Relaxed point defects in K2Au3Te3 (P-62m)

Each is one defect in a periodic cell, named by the atoms that it adds and removes. Nearby atoms may have rearranged, and its site needn't be the most stable one. Unless it was free, the lattice is the bulk crystal's, which may come from another functional.

One K vacancy (Au18K11Te18), relaxed in r2SCAN:
47
Lattice="0 0 -10.3766 0 -13.7873 0 -11.9402 6.8937 0" pbc="T T T"
Te -6.613 -6.886 -10.355
Te -6.643 2.28 -10.351
Te -2.662 -9.147 -10.341
Te -10.648 -4.619 -10.344
Te -10.576 -0.012 -10.337
Te -10.63 4.616 -10.349
K -3.852 -11.426 -7.778
K -7.962 -9.188 -7.778
K -0.016 -4.735 -7.776
K -8.078 -4.51 -7.781
K -3.981 -2.294 -7.778
Te -2.662 -9.146 -5.213
Te -6.614 -6.885 -5.207
Te -10.649 -4.618 -5.22
Te -2.686 -4.633 -5.17
Au -5.349 -4.547 -5.17
Au -1.348 -2.35 -5.168
Te -6.656 -2.246 -5.175
Te -10.577 -0.011 -5.212
Au -5.25 0.016 -5.172
Te -2.604 -0.002 -5.172
Te -6.643 2.281 -5.204
Te -10.631 4.617 -5.204
Au -1.358 -11.438 -5.132
Au -5.315 -9.211 -5.132
Au -9.266 -6.882 -5.131
Au -1.274 -6.888 -5.13
Au -9.315 -2.342 -5.132
Au -9.307 2.319 -5.13
K -3.962 -11.459 -2.59
K -7.962 -9.188 -2.59
K -0.002 -9.188 -2.59
K -7.996 -4.587 -2.592
K -3.983 -2.294 -2.59
K -11.929 2.27 -2.588
Au -1.358 -11.439 -0.05
Au -5.314 -9.212 -0.049
Au -9.265 -6.883 -0.05
Au -1.273 -6.889 -0.048
Te -2.686 -4.634 -0.006
Au -5.348 -4.548 -0.01
Au -1.347 -2.351 -0.009
Au -9.315 -2.343 -0.049
Te -6.656 -2.247 -0.008
Au -5.25 0.016 -0.009
Te -2.604 -0.002 -0.007
Au -9.307 2.318 -0.049
